Relaxed structures from a DFT study of CH2CHCH adsorbed on Rh(111)

They can include metastable forms and reference structures, such as a clean host or a free molecule. Learned potentials proposed many of the starting structures, and made any amorphous part.

A slab (C3H4Rh64), relaxed in rev-vdW-DF2 with the first 32 atoms held:
71
Lattice="10.7803 0 0 -5.3901 9.336 0 0 0 22.5" pbc="T T F"
Rh 0 1.556 6
Rh 2.695 1.556 6
Rh 5.39 1.556 6
Rh 8.085 1.556 6
Rh -1.347 3.89 6
Rh 1.347 3.89 6
Rh 4.043 3.89 6
Rh 6.738 3.89 6
Rh -2.695 6.224 6
Rh 0 6.224 6
Rh 2.695 6.224 6
Rh 5.39 6.224 6
Rh -4.043 8.558 6
Rh -1.348 8.558 6
Rh 1.348 8.558 6
Rh 4.043 8.558 6
Rh 1.347 0.778 8.2
Rh 4.043 0.778 8.2
Rh 6.738 0.778 8.2
Rh 9.433 0.778 8.2
Rh 0 3.112 8.2
Rh 2.695 3.112 8.2
Rh 5.39 3.112 8.2
Rh 8.085 3.112 8.2
Rh -1.347 5.446 8.2
Rh 1.347 5.446 8.2
Rh 4.043 5.446 8.2
Rh 6.738 5.446 8.2
Rh -2.695 7.78 8.2
Rh 0 7.78 8.2
Rh 2.695 7.78 8.2
Rh 5.39 7.78 8.2
Rh 5.387 0.003 10.361
Rh 1.34 2.326 10.364
Rh 4.038 2.34 10.368
Rh 6.733 2.338 10.366
Rh 9.429 2.328 10.368
Rh -2.703 4.681 10.372
Rh -0.007 4.667 10.361
Rh 2.694 4.672 10.364
Rh 5.381 4.689 10.386
Rh -1.362 7 10.371
Rh 1.346 7.002 10.364
Rh 4.043 7.009 10.38
Rh 6.727 7.015 10.354
Rh -2.698 9.335 10.365
Rh 2.699 9.331 10.37
Rh 5.383 9.323 10.385
Rh -0.007 1.567 12.534
Rh 2.684 1.555 12.536
Rh 5.383 1.558 12.53
Rh 8.076 1.558 12.528
Rh -1.352 3.883 12.528
Rh 1.337 3.885 12.53
Rh 4.029 3.887 12.533
Rh 6.731 3.865 12.526
Rh -0.01 6.222 12.524
Rh 2.657 6.207 12.525
Rh -1.333 8.572 12.521
Rh 1.329 8.559 12.526
Rh -2.683 6.206 12.565
Rh 5.371 6.213 12.646
Rh -4.019 8.591 12.612
Rh 4.004 8.556 12.621
C 6.575 7.231 14.081
H -3.335 6.761 14.608
C 5.277 7.059 14.668
C 4.298 8.154 14.668
H 4.705 9.122 14.998
H 3.351 7.912 15.167
H 5.118 6.222 15.364

A slab (C3H4Rh64), relaxed in rev-vdW-DF2 with the first 32 atoms held:
71
Lattice="10.7803 0 0 -5.3901 9.336 0 0 0 22.5" pbc="T T F"
Rh 0 1.556 6
Rh 2.695 1.556 6
Rh 5.39 1.556 6
Rh 8.085 1.556 6
Rh -1.347 3.89 6
Rh 1.347 3.89 6
Rh 4.043 3.89 6
Rh 6.738 3.89 6
Rh -2.695 6.224 6
Rh 0 6.224 6
Rh 2.695 6.224 6
Rh 5.39 6.224 6
Rh -4.043 8.558 6
Rh -1.348 8.558 6
Rh 1.348 8.558 6
Rh 4.043 8.558 6
Rh 1.347 0.778 8.2
Rh 4.043 0.778 8.2
Rh 6.738 0.778 8.2
Rh 9.433 0.778 8.2
Rh 0 3.112 8.2
Rh 2.695 3.112 8.2
Rh 5.39 3.112 8.2
Rh 8.085 3.112 8.2
Rh -1.347 5.446 8.2
Rh 1.347 5.446 8.2
Rh 4.043 5.446 8.2
Rh 6.738 5.446 8.2
Rh -2.695 7.78 8.2
Rh 0 7.78 8.2
Rh 2.695 7.78 8.2
Rh 5.39 7.78 8.2
Rh 2.682 0.004 10.362
Rh 8.09 0.004 10.366
Rh 10.775 0.003 10.377
Rh -1.344 2.328 10.372
Rh 1.327 2.321 10.39
Rh 4.029 2.327 10.365
Rh 6.743 2.325 10.368
Rh -0.006 4.668 10.36
Rh 2.686 4.667 10.364
Rh 5.383 4.672 10.359
Rh 8.082 4.669 10.367
Rh -4.052 7.016 10.37
Rh -1.356 7.007 10.363
Rh 1.347 7.006 10.364
Rh 4.044 7.011 10.37
Rh -0.006 9.334 10.373
Rh 2.706 1.566 12.525
Rh 5.38 1.553 12.531
Rh 8.049 1.571 12.525
Rh -1.363 3.926 12.522
Rh 1.35 3.911 12.527
Rh 4.036 3.883 12.526
Rh 6.721 3.891 12.528
Rh -2.698 6.221 12.531
Rh -0.007 6.237 12.527
Rh 2.679 6.222 12.534
Rh 5.382 6.181 12.516
Rh -1.368 8.56 12.533
Rh 1.356 8.553 12.531
Rh -4.054 8.526 12.621
Rh 4.042 8.528 12.637
Rh -0.01 1.618 12.691
C 5.364 8.661 14.173
C 0.208 0.688 14.647
C -0.792 1.702 14.705
H 8.932 1.393 14.758
H 5.446 7.827 14.889
H 1.16 0.887 15.157
H -0.565 2.638 15.221
